Relaxed structures: Ni(001) on TaN(10−11) (ε-TaN structure)

The metal film is strained to fit the substrate, and the learned potential PET-MAD placed it. DFT then relaxed the substrate's upper half and the film's two nearest planes, with the rest of the film rigid.

The substrate's slab alone (24 N and 24 Ta atoms), relaxed in r2SCAN+rVV10:
48
Lattice="-2.264 4.6691 0 -9.6289 -4.6691 0 0 0 26.9378" pbc="T T F"
N -9.774 -2.95 5.5
N -6.091 1.719 5.5
Ta -7.976 1.857 6.058
Ta -2.03 1.857 6.058
N -9.614 0.445 6.328
N -3.667 0.445 6.328
Ta -8.869 -1.421 6.386
Ta -5.187 3.248 6.386
Ta -11.678 0.069 6.712
Ta -5.731 0.069 6.712
N -7.045 -1.648 7.314
N -3.363 3.021 7.314
N -7.396 1.048 7.854
N -1.449 1.048 7.854
Ta -7.23 -3.505 8.383
Ta -3.547 1.164 8.383
Ta -10.199 -2.048 8.793
Ta -4.252 -2.048 8.793
N -11.096 -0.227 8.791
N -5.149 -0.227 8.791
Ta -7.224 -0.623 9.193
Ta -3.542 4.046 9.193
N -8.424 -2.333 9.752
N -4.741 2.335 9.752
N -8.827 0.354 10.275
N -2.88 0.354 10.275
Ta -10.912 0.471 10.835
Ta -4.965 0.471 10.835
Ta -5.687 -2.745 11.234
N -6.562 -0.912 11.237
Ta -2.005 1.924 11.234
N -2.88 3.757 11.237
Ta -8.646 -1.309 11.644
Ta -2.7 -1.309 11.644
N -9.854 -3.028 12.174
N -6.171 1.641 12.174
N -10.218 -0.305 12.714
N -4.271 -0.305 12.714
Ta -6.433 -0.274 13.316
Ta -2.751 4.395 13.316
Ta -9.267 1.268 13.642
Ta -3.321 1.268 13.642
N -8.007 -1.66 13.7
N -4.324 3.009 13.7
Ta -10.129 -2.072 13.97
Ta -6.447 2.597 13.97
N -7.506 1.032 14.527
N -1.56 1.032 14.527

The strained film alone (40 Ni atoms), relaxed in r2SCAN+rVV10:
40
Lattice="-2.264 4.6691 0 -9.6289 -4.6691 0 0 0 26.9378" pbc="T T F"
Ni -10.078 -2.921 16.659
Ni -6.737 -2.454 16.659
Ni -8.605 -1.053 16.659
Ni -5.264 -0.586 16.659
Ni -1.922 -0.119 16.659
Ni -10.474 0.348 16.659
Ni -7.132 0.815 16.659
Ni -3.791 1.282 16.659
Ni -5.659 2.682 16.659
Ni -2.318 3.149 16.659
Ni -8.408 -2.687 18.418
Ni -5.066 -2.22 18.418
Ni -10.276 -1.286 18.418
Ni -6.934 -0.819 18.418
Ni -3.593 -0.352 18.418
Ni -0.252 0.114 18.418
Ni -8.803 0.581 18.418
Ni -5.462 1.048 18.418
Ni -2.12 1.515 18.418
Ni -3.988 2.916 18.418
Ni -10.079 -2.921 20.253
Ni -6.737 -2.454 20.253
Ni -8.606 -1.053 20.253
Ni -5.264 -0.586 20.253
Ni -1.923 -0.119 20.253
Ni -10.474 0.348 20.253
Ni -7.133 0.814 20.253
Ni -3.791 1.281 20.253
Ni -5.66 2.682 20.253
Ni -2.318 3.149 20.253
Ni -8.408 -2.687 21.986
Ni -5.066 -2.22 21.986
Ni -10.276 -1.287 21.986
Ni -6.935 -0.82 21.986
Ni -3.593 -0.353 21.986
Ni -0.252 0.114 21.986
Ni -8.803 0.581 21.986
Ni -5.462 1.048 21.986
Ni -2.12 1.515 21.986
Ni -3.989 2.916 21.986
